Relaxed structures from a DFT study of these cases:
- bulk tetragonal (P4mm) PbTiO3; stress-free
- bulk rock-salt TiN; stress-free
- a shorted capacitor of tetragonal (P4mm) PbTiO3 (001) between TiN(001) electrodes; 16 cation planes thick, ending in TiO2 below and PbO above, rock-salt TiN strained to fit the film, abrupt single-domain model

They can include metastable forms, forms that only their symmetry keeps from distorting, and reference structures, such as a clean host or a free molecule. Many lattices were held, and may come from another functional. Learned potentials proposed many of the starting structures, and made any amorphous part.

A periodic stack of film and electrode (10 N, 24 O, 8 Pb and 18 Ti atoms), relaxed in r2SCAN+rVV10 with its third lattice vector free:
60
Lattice="3.8785 0 0 0 3.8785 0 0 1.9393 45.1777" pbc="T T T"
O 0 1.939 1.513
O 1.939 3.879 1.513
Ti 1.939 1.939 1.864
O 1.939 1.939 3.632
Pb 0 3.879 4.112
O 0 1.939 5.703
O 1.939 3.879 5.703
Ti 1.939 1.939 6.045
O 1.939 1.939 7.816
Pb 0 3.879 8.282
O 0 1.939 9.882
O 1.939 3.879 9.881
Ti 1.939 1.939 10.216
O 1.939 1.939 11.99
Pb 0 3.879 12.44
O 0 1.939 14.046
O 1.939 3.879 14.046
Ti 1.939 1.939 14.372
O 1.939 1.939 16.151
Pb 0 3.879 16.582
O 0 1.939 18.198
O 1.939 3.879 18.198
Ti 1.939 1.939 18.511
O 1.939 1.939 20.299
Pb 0 3.879 20.703
O 0 1.939 22.335
O 1.939 3.879 22.336
Ti 1.939 1.939 22.627
O 1.939 1.939 24.429
Pb 0 3.879 24.783
O 0 1.939 26.456
O 1.939 3.879 26.456
Ti 1.939 1.939 26.721
O 1.939 1.939 28.544
Pb 0 3.879 28.738
N 0 1.939 31.298
N 1.939 3.879 31.315
Ti 1.939 1.939 31.612
Ti 0 3.879 31.674
Ti 0 1.939 33.618
Ti 1.939 3.879 33.612
N 1.939 1.939 33.807
N 0 3.879 33.817
N 0 1.939 35.874
N 1.939 3.879 35.905
Ti 1.939 1.939 36.063
Ti 0 3.879 36.084
Ti 0 1.939 38.138
Ti 1.939 3.879 38.095
N 1.939 1.939 38.261
N 0 3.879 38.265
N 0 1.939 40.227
Ti 1.939 1.939 40.505
Ti 0 3.879 40.498
N 1.939 3.879 40.548
O 1.939 1.939 42.481
O 0 3.879 42.48
Ti 1.939 3.879 42.87
O 1.939 3.879 44.635
Pb 0 1.939 45.113

A periodic stack of film and electrode (10 N, 24 O, 8 Pb and 18 Ti atoms), relaxed in r2SCAN+rVV10 with its third lattice vector free:
60
Lattice="3.8785 0 0 0 3.8785 0 0 1.9393 44.6419" pbc="T T T"
O 0 1.939 1.508
O 1.939 3.879 1.508
Ti 1.939 1.939 1.887
O 1.939 1.939 3.648
Pb 0 3.879 4.154
O 0 1.939 5.727
O 1.939 3.879 5.727
Ti 1.939 1.939 6.079
O 1.939 1.939 7.848
Pb 0 3.879 8.317
O 0 1.939 9.911
O 1.939 3.879 9.911
Ti 1.939 1.939 10.245
O 1.939 1.939 12.02
Pb 0 3.879 12.458
O 0 1.939 14.064
O 1.939 3.879 14.063
Ti 1.939 1.939 14.381
O 1.939 1.939 16.165
Pb 0 3.879 16.578
O 0 1.939 18.199
O 1.939 3.879 18.198
Ti 1.939 1.939 18.497
O 1.939 1.939 20.294
Pb 0 3.879 20.669
O 0 1.939 22.313
O 1.939 3.879 22.313
Ti 1.939 1.939 22.579
O 1.939 1.939 24.399
Pb 0 3.879 24.713
O 0 1.939 26.404
O 1.939 3.879 26.407
Ti 1.939 1.939 26.613
O 1.939 1.939 28.465
Pb 0 3.879 28.697
O 0 1.939 30.493
O 1.939 3.879 30.487
Ti 1.939 1.939 30.577
Ti 0 1.939 32.549
Ti 1.939 3.879 32.529
N 1.939 1.939 32.69
N 0 3.879 32.798
Ti 1.939 1.939 34.762
N 0 1.939 34.946
Ti 0 3.879 34.936
N 1.939 3.879 34.859
Ti 1.939 3.879 37.035
N 1.939 1.939 37.077
N 0 3.879 37.129
Ti 0 1.939 37.178
N 1.939 3.879 39.196
N 0 1.939 39.312
Ti 1.939 1.939 39.348
Ti 0 3.879 39.402
Ti 0 1.939 41.342
N 1.939 1.939 41.593
N 0 3.879 41.575
Ti 1.939 3.879 42.241
O 1.939 3.879 44.013
Pb 0 1.939 44.624
